Relaxed point defects in Mo2SeTe3 (P63/mmc)

Each is one defect in a periodic cell, named by the atoms that it adds and removes. Nearby atoms may have rearranged, and its site needn't be the most stable one. Unless it was free, the lattice is the bulk crystal's, which may come from another functional.

One Mo vacancy (Mo55Se28Te84, charge -3, atomic moments summing to 0.8 μB), relaxed in r2SCAN+rVV10:
167
Lattice="6.9617 0 -14.0264 3.4808 18.087 0 17.4042 6.029 0" pbc="T T T"
Te 8.694 1.002 -12.324
Te 10.45 4.025 -12.329
Te 17.395 4.029 -12.346
Te 8.707 7.029 -12.326
Te 12.18 7.019 -12.33
Te 15.668 7.031 -12.34
Te 19.141 7.033 -12.325
Te 22.629 7.033 -12.324
Te 13.925 10.053 -12.33
Te 20.889 10.051 -12.323
Te 8.697 13.059 -12.33
Te 12.186 13.06 -12.329
Te 15.661 13.061 -12.328
Te 19.153 13.059 -12.322
Te 22.625 13.057 -12.321
Te 10.441 16.085 -12.324
Te 17.403 16.082 -12.328
Te 24.366 16.079 -12.327
Te 15.663 19.092 -12.335
Te 19.129 19.092 -12.344
Te 22.626 19.09 -12.331
Se 6.967 4.017 -12.161
Se 13.922 4.019 -12.165
Se 10.445 10.047 -12.165
Se 17.409 10.051 -12.162
Se 13.92 16.079 -12.163
Se 20.887 16.074 -12.165
Se 24.365 22.106 -12.167
Mo 10.438 2.011 -10.52
Mo 6.962 2.073 -10.515
Mo 8.652 4.989 -10.517
Mo 12.242 4.984 -10.516
Mo 15.607 4.992 -10.528
Mo 19.198 4.985 -10.528
Mo 6.966 8.037 -10.517
Mo 13.926 8.037 -10.525
Mo 20.887 8.037 -10.515
Mo 10.445 8.104 -10.523
Mo 17.402 8.106 -10.523
Mo 8.762 11.017 -10.522
Mo 12.126 11.018 -10.522
Mo 15.725 11.019 -10.521
Mo 19.092 11.017 -10.514
Mo 22.69 11.015 -10.519
Mo 10.442 14.066 -10.522
Mo 13.924 14.135 -10.521
Mo 17.407 14.067 -10.519
Mo 20.89 14.133 -10.516
Mo 8.64 17.049 -10.519
Mo 15.603 17.049 -10.523
Mo 19.205 17.05 -10.527
Mo 22.567 17.047 -10.522
Mo 12.241 17.051 -10.517
Mo 20.877 20.099 -10.53
Mo 17.403 20.162 -10.526
Mo 24.365 20.163 -10.524
Se 6.968 4.018 -8.876
Se 13.927 4.016 -8.879
Se 10.444 10.047 -8.879
Se 17.407 10.047 -8.877
Se 13.925 16.08 -8.877
Se 20.885 16.079 -8.878
Se 24.361 22.106 -8.881
Te 5.227 1.002 -8.701
Te 10.441 4.025 -8.701
Te 8.713 7.03 -8.705
Te 12.182 7.03 -8.718
Te 15.668 7.031 -8.717
Te 19.137 7.027 -8.717
Te 6.964 10.055 -8.714
Te 13.927 10.052 -8.717
Te 20.898 10.053 -8.704
Te 8.697 13.06 -8.715
Te 12.188 13.062 -8.714
Te 15.662 13.061 -8.714
Te 19.152 13.061 -8.709
Te 22.629 13.05 -8.705
Te 10.442 16.083 -8.715
Te 17.406 16.088 -8.718
Te 12.175 19.094 -8.702
Te 15.666 19.093 -8.717
Te 19.139 19.09 -8.721
Te 22.625 19.093 -8.721
Te 20.883 22.112 -8.722
Te 15.685 5.029 -5.31
Te 8.728 5.115 -5.267
Te 12.196 5.058 -5.33
Te 17.424 8.037 -5.313
Te 10.499 8.057 -5.342
Te 5.227 11.039 -5.312
Te 8.732 11.047 -5.312
Te 19.224 11.047 -5.328
Te 12.23 11.064 -5.316
Te 15.709 11.057 -5.309
Te 6.965 14.027 -5.314
Te 20.93 14.02 -5.331
Te 13.951 14.063 -5.311
Te 8.709 17.032 -5.338
Te 12.162 17.068 -5.331
Te 15.659 17.097 -5.302
Te 19.149 17.07 -5.308
Te 17.388 20.1 -5.303
Te 22.632 23.087 -5.31
Se 3.464 1.963 -5.173
Te 6.895 1.982 -5.239
Se 6.996 8.073 -5.175
Se 13.959 8.055 -5.154
Se 10.464 14.047 -5.151
Se 20.881 20.082 -5.152
Te 5.487 4.872 -5.104
Se 17.439 14.061 -5.143
Se 13.867 20.133 -5.126
Mo 3.457 3.865 -3.51
Mo 10.507 4.017 -3.507
Mo 19.2 7.047 -3.51
Mo 5.337 7.134 -3.514
Mo 12.281 7.09 -3.51
Mo 15.629 7.076 -3.508
Mo 8.706 7.227 -3.515
Mo 6.98 9.993 -3.511
Mo 13.962 9.996 -3.508
Mo 10.504 10.057 -3.509
Mo 17.457 10.06 -3.509
Mo 5.157 13.079 -3.508
Mo 8.778 13.082 -3.51
Mo 12.159 13.095 -3.508
Mo 15.752 13.096 -3.507
Mo 19.133 13.081 -3.508
Mo 6.978 16.028 -3.509
Mo 10.451 15.983 -3.508
Mo 17.411 16.009 -3.505
Mo 20.892 16.042 -3.507
Mo 13.913 16.068 -3.506
Mo 8.534 19.004 -3.511
Mo 12.216 19.049 -3.504
Mo 15.58 19.147 -3.504
Mo 19.199 19.121 -3.506
Mo 20.892 22.022 -3.508
Mo 17.417 22.13 -3.507
Te 5.495 4.867 -1.921
Se 6.999 8.07 -1.854
Se 13.959 8.054 -1.863
Se 10.462 14.045 -1.866
Se 17.44 14.06 -1.87
Se 13.868 20.133 -1.881
Se 20.884 20.083 -1.863
Se 3.466 1.963 -1.848
Te 8.705 5.107 -1.78
Te 10.37 20.069 -1.783
Te 1.819 5.016 -1.691
Te 12.199 5.061 -1.686
Te 3.531 7.988 -1.688
Te 17.427 8.037 -1.705
Te 10.494 8.055 -1.681
Te 5.233 11.039 -1.705
Te 8.731 11.047 -1.709
Te 12.228 11.063 -1.701
Te 15.708 11.056 -1.706
Te 6.968 14.028 -1.704
Te 13.95 14.062 -1.701
Te 8.709 17.033 -1.679
Te 5.23 17.06 -1.707
Te 12.162 17.063 -1.681
Te 15.66 17.096 -1.709
Te 19.152 17.071 -1.704
Te 17.392 20.103 -1.708
Te 19.169 23.118 -1.706

One Te vacancy (Mo56Se28Te83, charge -2), loosely relaxed in r2SCAN+rVV10:
167
Lattice="6.9617 0 -14.0264 3.4808 18.087 0 17.4042 6.029 0" pbc="T T T"
Te 13.896 10.031 -12.351
Te 12.183 13.076 -12.353
Te 15.648 13.078 -12.352
Te 10.451 16.136 -12.35
Te 8.736 1.178 -12.321
Te 17.383 4.021 -12.334
Te 8.751 6.861 -12.259
Te 12.13 6.858 -12.254
Te 15.645 7.017 -12.335
Te 19.131 7.033 -12.341
Te 22.64 7.056 -12.332
Te 20.889 10.057 -12.337
Te 22.633 13.045 -12.336
Te 8.703 13.066 -12.346
Te 19.139 13.076 -12.349
Te 17.391 16.136 -12.35
Te 24.39 16.053 -12.347
Te 19.121 19.108 -12.331
Te 22.628 19.085 -12.341
Te 15.614 19.271 -12.306
Se 7.019 4.008 -12.158
Se 13.861 4.009 -12.158
Se 10.443 10.02 -12.181
Se 17.39 10.052 -12.188
Se 13.919 16.135 -12.208
Se 20.89 16.079 -12.191
Se 24.361 22.115 -12.189
Mo 15.702 11.024 -10.553
Mo 10.447 14.099 -10.554
Mo 17.393 14.098 -10.553
Mo 13.915 14.177 -10.561
Mo 12.254 17.105 -10.556
Mo 15.583 17.101 -10.555
Mo 6.937 2.107 -10.499
Mo 10.419 2.273 -10.502
Mo 15.595 4.982 -10.518
Mo 19.199 4.989 -10.54
Mo 6.965 8.018 -10.534
Mo 13.914 8.025 -10.534
Mo 20.875 8.04 -10.534
Mo 10.439 8.092 -10.522
Mo 17.393 8.107 -10.543
Mo 8.774 11.016 -10.545
Mo 12.114 11.023 -10.548
Mo 19.071 11.029 -10.547
Mo 22.684 11.011 -10.522
Mo 20.883 14.137 -10.546
Mo 22.579 17.037 -10.547
Mo 8.63 17.064 -10.543
Mo 19.215 17.058 -10.542
Mo 20.886 20.091 -10.533
Mo 17.432 20.201 -10.496
Mo 24.369 20.172 -10.547
Mo 8.638 4.851 -10.398
Mo 12.253 4.852 -10.388
Se 10.446 10.045 -8.895
Se 17.385 10.059 -8.909
Se 13.919 16.124 -8.916
Se 20.892 16.076 -8.902
Se 24.364 22.108 -8.899
Se 6.916 4.024 -8.822
Se 13.969 4.02 -8.812
Te 12.191 13.083 -8.755
Te 15.644 13.082 -8.759
Te 10.457 16.121 -8.753
Te 17.384 16.122 -8.753
Te 15.616 19.149 -8.752
Te 5.208 1.002 -8.716
Te 8.699 7 -8.72
Te 12.183 7.003 -8.717
Te 15.658 7.038 -8.73
Te 19.125 7.034 -8.737
Te 6.976 10.045 -8.743
Te 13.911 10.056 -8.744
Te 20.862 10.062 -8.736
Te 8.711 13.071 -8.75
Te 19.134 13.079 -8.748
Te 22.619 13.065 -8.735
Te 12.22 19.144 -8.742
Te 19.153 19.081 -8.714
Te 22.643 19.081 -8.744
Te 20.893 22.11 -8.731
Te 10.442 4.083 -8.549
Te 6.966 2 -5.318
Te 5.221 5.024 -5.318
Te 8.704 5.026 -5.307
Te 12.185 5.026 -5.31
Te 15.674 5.023 -5.315
Te 10.444 8.026 -5.311
Te 17.404 8.03 -5.319
Te 5.228 11.047 -5.309
Te 8.699 11.049 -5.312
Te 12.189 11.052 -5.316
Te 15.661 11.052 -5.317
Te 19.149 11.054 -5.317
Te 6.964 14.056 -5.315
Te 13.927 14.059 -5.317
Te 20.889 14.052 -5.304
Te 8.711 17.079 -5.319
Te 12.182 17.083 -5.318
Te 15.674 17.083 -5.315
Te 19.146 17.074 -5.311
Te 17.409 20.084 -5.314
Te 22.623 23.108 -5.318
Se 3.485 2.001 -5.166
Se 13.925 8.035 -5.155
Se 10.447 14.065 -5.154
Se 17.412 14.062 -5.15
Se 13.929 20.094 -5.152
Se 20.89 20.091 -5.151
Se 6.962 8.03 -5.146
Mo 3.484 3.941 -3.524
Mo 10.446 3.946 -3.508
Mo 6.959 4.013 -3.506
Mo 5.283 7.058 -3.498
Mo 8.644 7.067 -3.5
Mo 12.249 7.068 -3.504
Mo 15.607 7.068 -3.51
Mo 19.208 7.067 -3.517
Mo 6.965 9.972 -3.503
Mo 10.447 10.044 -3.507
Mo 13.927 9.976 -3.511
Mo 17.41 10.044 -3.511
Mo 5.166 13.093 -3.507
Mo 8.767 13.095 -3.51
Mo 12.128 13.096 -3.511
Mo 15.728 13.095 -3.51
Mo 19.09 13.088 -3.501
Mo 10.447 16.007 -3.509
Mo 17.409 16.003 -3.507
Mo 6.966 16.076 -3.511
Mo 13.928 16.075 -3.512
Mo 20.889 16.067 -3.501
Mo 8.647 19.124 -3.516
Mo 12.247 19.125 -3.51
Mo 15.609 19.124 -3.507
Mo 19.21 19.121 -3.507
Mo 20.891 22.035 -3.507
Mo 17.41 22.102 -3.509
Se 3.485 2.006 -1.875
Se 6.963 8.031 -1.856
Se 13.93 8.037 -1.863
Se 10.448 14.065 -1.866
Se 17.408 14.06 -1.863
Se 13.927 20.092 -1.863
Se 20.89 20.093 -1.864
Te 5.208 5.006 -1.696
Te 8.708 5.02 -1.699
Te 12.184 5.022 -1.701
Te 3.485 8.02 -1.689
Te 10.448 8.03 -1.698
Te 17.412 8.03 -1.706
Te 19.164 11.036 -1.7
Te 5.231 11.052 -1.7
Te 8.703 11.053 -1.702
Te 12.193 11.054 -1.705
Te 15.666 11.052 -1.706
Te 6.967 14.062 -1.705
Te 13.928 14.06 -1.705
Te 5.224 17.088 -1.705
Te 8.71 17.088 -1.705
Te 12.184 17.083 -1.705
Te 15.672 17.08 -1.703
Te 19.145 17.079 -1.701
Te 10.444 20.085 -1.703
Te 17.41 20.088 -1.702
Te 19.154 23.112 -1.703

One Se vacancy (Mo56Se27Te84, charge -2), relaxed in r2SCAN+rVV10:
167
Lattice="6.9617 0 -14.0264 3.4808 18.087 0 17.4042 6.029 0" pbc="T T T"
Te 8.716 1.078 -12.358
Te 10.387 3.972 -12.359
Te 17.403 4.029 -12.338
Te 8.65 6.889 -12.257
Te 12.142 7.009 -12.329
Te 15.665 7.028 -12.336
Te 19.169 7.05 -12.327
Te 22.727 7.156 -12.261
Te 13.912 10.047 -12.338
Te 20.971 10.073 -12.309
Te 22.648 12.968 -12.302
Te 8.693 13.07 -12.337
Te 12.18 13.069 -12.343
Te 15.66 13.057 -12.338
Te 19.163 13.05 -12.326
Te 10.443 16.128 -12.33
Te 17.411 16.08 -12.335
Te 24.367 16.05 -12.326
Te 15.663 19.09 -12.322
Te 19.143 19.085 -12.336
Te 22.635 19.086 -12.336
Se 13.907 4.009 -12.181
Se 10.422 10.033 -12.19
Se 17.423 10.045 -12.176
Se 13.924 16.093 -12.183
Se 20.901 16.059 -12.175
Se 24.372 22.135 -12.19
Mo 10.45 2.009 -10.502
Mo 7.129 2.232 -10.479
Mo 8.605 4.777 -10.472
Mo 12.221 4.954 -10.531
Mo 15.593 4.982 -10.538
Mo 19.208 4.993 -10.537
Mo 6.923 8.021 -10.508
Mo 13.909 8.026 -10.541
Mo 10.426 8.111 -10.524
Mo 17.408 8.106 -10.534
Mo 20.88 8.085 -10.509
Mo 8.761 11.016 -10.538
Mo 12.103 11.018 -10.543
Mo 15.724 11.008 -10.54
Mo 19.093 11.015 -10.517
Mo 10.443 14.086 -10.542
Mo 13.922 14.145 -10.541
Mo 17.408 14.063 -10.535
Mo 20.892 14.128 -10.516
Mo 15.609 17.038 -10.531
Mo 19.218 17.043 -10.535
Mo 22.572 17.042 -10.532
Mo 8.631 17.063 -10.524
Mo 12.264 17.079 -10.532
Mo 20.889 20.097 -10.537
Mo 17.413 20.162 -10.531
Mo 24.362 20.187 -10.54
Mo 22.669 11.016 -10.389
Se 13.92 4.015 -8.887
Se 10.433 10.047 -8.886
Se 17.398 10.045 -8.888
Se 13.925 16.077 -8.888
Se 20.891 16.078 -8.885
Se 24.366 22.122 -8.885
Te 5.29 1.05 -8.757
Se 6.93 4.042 -8.769
Te 8.7 6.958 -8.752
Te 10.448 4.016 -8.682
Te 12.156 7.014 -8.743
Te 15.661 7.03 -8.738
Te 19.15 7.033 -8.726
Te 6.971 10.047 -8.724
Te 13.91 10.049 -8.744
Te 20.859 10.058 -8.665
Te 8.698 13.073 -8.743
Te 12.181 13.068 -8.741
Te 15.655 13.056 -8.74
Te 19.147 13.06 -8.719
Te 22.603 13.075 -8.669
Te 10.447 16.113 -8.743
Te 17.415 16.077 -8.732
Te 12.185 19.091 -8.689
Te 15.685 19.078 -8.719
Te 19.151 19.086 -8.732
Te 22.638 19.094 -8.736
Te 20.884 22.116 -8.738
Te 6.966 2 -5.317
Te 5.22 5.026 -5.317
Te 8.711 5.024 -5.316
Te 12.183 5.024 -5.315
Te 15.671 5.024 -5.319
Te 10.443 8.029 -5.32
Te 17.407 8.027 -5.327
Te 5.227 11.053 -5.315
Te 8.7 11.053 -5.318
Te 12.189 11.054 -5.319
Te 15.659 11.055 -5.326
Te 19.153 11.058 -5.323
Te 6.964 14.059 -5.318
Te 13.925 14.06 -5.32
Te 20.884 14.061 -5.315
Te 8.71 17.085 -5.323
Te 12.183 17.081 -5.316
Te 15.672 17.081 -5.315
Te 19.143 17.081 -5.313
Te 17.407 20.088 -5.313
Te 22.623 23.11 -5.321
Se 3.486 2.008 -5.163
Se 6.964 8.035 -5.153
Se 13.924 8.037 -5.16
Se 10.446 14.066 -5.158
Se 17.407 14.066 -5.158
Se 13.929 20.094 -5.154
Se 20.888 20.095 -5.155
Mo 3.483 3.946 -3.516
Mo 10.447 3.947 -3.509
Mo 6.965 4.017 -3.512
Mo 5.281 7.068 -3.509
Mo 8.647 7.068 -3.51
Mo 12.246 7.07 -3.511
Mo 15.606 7.069 -3.517
Mo 19.211 7.069 -3.518
Mo 6.965 9.977 -3.51
Mo 10.447 10.046 -3.513
Mo 13.927 9.978 -3.515
Mo 17.407 10.046 -3.526
Mo 5.165 13.098 -3.51
Mo 8.767 13.097 -3.513
Mo 12.127 13.097 -3.513
Mo 15.727 13.096 -3.514
Mo 19.085 13.097 -3.511
Mo 10.445 16.007 -3.513
Mo 17.407 16.003 -3.508
Mo 6.966 16.077 -3.514
Mo 13.929 16.072 -3.51
Mo 20.888 16.074 -3.507
Mo 8.643 19.125 -3.514
Mo 12.25 19.125 -3.51
Mo 15.607 19.125 -3.508
Mo 19.21 19.126 -3.509
Mo 20.887 22.038 -3.511
Mo 17.41 22.107 -3.509
Se 3.483 2.008 -1.87
Se 6.965 8.035 -1.865
Se 13.93 8.039 -1.869
Se 10.447 14.066 -1.868
Se 17.406 14.061 -1.865
Se 13.928 20.095 -1.863
Se 20.891 20.097 -1.865
Te 5.217 5.023 -1.706
Te 8.71 5.024 -1.705
Te 12.184 5.027 -1.704
Te 3.479 8.029 -1.699
Te 10.448 8.033 -1.705
Te 17.409 8.036 -1.716
Te 5.23 11.055 -1.704
Te 8.703 11.054 -1.707
Te 12.194 11.054 -1.706
Te 15.668 11.05 -1.713
Te 19.148 11.05 -1.713
Te 6.967 14.063 -1.707
Te 13.929 14.057 -1.704
Te 5.222 17.087 -1.708
Te 8.71 17.085 -1.707
Te 12.183 17.081 -1.707
Te 15.673 17.081 -1.703
Te 19.144 17.083 -1.702
Te 10.445 20.088 -1.706
Te 17.409 20.091 -1.704
Te 19.154 23.121 -1.704
